Relaxed point defects in Ni2Ir (I4/mmm)

Each is one defect in a periodic cell, named by the atoms that it adds and removes. Nearby atoms may have rearranged, and its site needn't be the most stable one. Unless it was free, the lattice is the bulk crystal's, which may come from another functional.

One Ni vacancy (Ir17Ni33, net moment 37.4 μB), relaxed in r2SCAN:
50
Lattice="-3.914 6.5234 -5.3014 -6.5234 -3.914 -5.3014 -6.5234 -3.914 5.3014" pbc="T T T"
Ni -11.743 1.297 -8.734
Ni -9.125 1.304 -8.734
Ni -10.416 -0.07 -7.122
Ni -13.068 -0.012 -7.106
Ni -7.816 -0.022 -7.106
Ni -7.758 2.63 -7.122
Ir -11.72 1.324 -5.385
Ir -9.152 1.326 -5.385
Ir -14.357 -1.303 -5.265
Ir -11.74 -1.304 -5.309
Ir -9.127 -1.312 -5.291
Ir -6.525 -1.31 -5.265
Ir -6.524 1.307 -5.309
Ir -6.516 3.92 -5.291
Ir -6.523 -3.914 -5.219
Ni -13.036 -2.617 -3.493
Ni -10.448 -2.602 -3.493
Ni -13.002 0.039 -3.518
Ni -10.436 0.026 -3.52
Ni -7.867 0.045 -3.518
Ni -5.212 0.011 -3.493
Ni -7.854 2.611 -3.52
Ni -5.226 2.598 -3.493
Ni -7.836 -2.608 -3.433
Ni -5.218 -2.602 -3.433
Ni -11.764 -3.933 -1.806
Ni -9.203 -3.935 -1.821
Ni -11.721 -1.286 -1.806
Ni -9.145 -1.283 -1.804
Ni -3.892 -1.292 -1.804
Ni -6.544 -1.235 -1.821
Ni -11.722 1.321 -1.789
Ni -9.149 1.325 -1.789
Ni -6.542 1.326 -1.806
Ni -3.896 1.283 -1.806
Ir -7.809 -2.631 -0.083
Ir -5.24 -2.628 -0.083
Ir -10.445 -5.224 0.01
Ir -10.437 -2.612 -0.008
Ir -10.436 0.006 0.037
Ir -7.834 0.007 0.01
Ir -5.221 -0.001 -0.008
Ir -2.604 -0.002 0.037
Ni -9.107 -3.916 1.782
Ni -6.523 -3.914 1.763
Ni -9.094 -1.35 1.783
Ni -6.525 -1.331 1.782
Ni -3.959 -1.343 1.783
Ni -7.812 -2.629 3.513
Ni -5.239 -2.626 3.513

One Ir vacancy (Ir16Ni34, net moment 37.2 μB), relaxed in r2SCAN:
50
Lattice="-3.914 6.5234 -5.3014 -6.5234 -3.914 -5.3014 -6.5234 -3.914 5.3014" pbc="T T T"
Ni -11.713 1.329 -8.825
Ni -9.157 1.334 -8.825
Ni -13.05 0.008 -7.112
Ni -10.438 -0.002 -7.11
Ni -7.836 -0.003 -7.112
Ni -7.826 2.609 -7.11
Ir -6.53 -1.37 -5.301
Ir -14.417 -1.298 -5.301
Ir -11.786 -1.299 -5.301
Ir -9.142 -1.328 -5.301
Ir -11.749 1.311 -5.301
Ir -9.139 1.298 -5.301
Ir -6.529 1.261 -5.301
Ir -6.5 3.904 -5.301
Ni -13.049 -2.613 -3.494
Ni -10.435 -2.606 -3.494
Ni -7.804 -2.639 -3.524
Ni -5.248 -2.634 -3.524
Ni -13.05 0.008 -3.491
Ni -10.438 -0.002 -3.492
Ni -7.836 -0.003 -3.491
Ni -5.215 -0.002 -3.494
Ni -7.826 2.609 -3.492
Ni -5.223 2.611 -3.494
Ni -11.738 -3.916 -1.807
Ni -9.134 -3.913 -1.809
Ni -6.523 -3.914 -1.821
Ni -11.746 -1.303 -1.807
Ni -9.125 -1.302 -1.811
Ni -6.523 -1.303 -1.809
Ni -3.911 -1.313 -1.811
Ni -11.713 1.329 -1.778
Ni -9.157 1.334 -1.778
Ni -6.525 1.301 -1.807
Ni -3.912 1.308 -1.807
Ir -10.461 -5.209 0
Ir -10.432 -2.566 0
Ir -7.821 -2.603 0
Ir -5.212 -2.616 0
Ir -7.818 0.024 0
Ir -5.175 -0.005 0
Ir -2.544 -0.007 0
Ir -10.431 0.066 0
Ni -9.134 -3.913 1.809
Ni -6.523 -3.914 1.821
Ni -9.125 -1.302 1.811
Ni -6.523 -1.303 1.809
Ni -3.911 -1.313 1.811
Ni -7.804 -2.639 3.524
Ni -5.248 -2.634 3.524
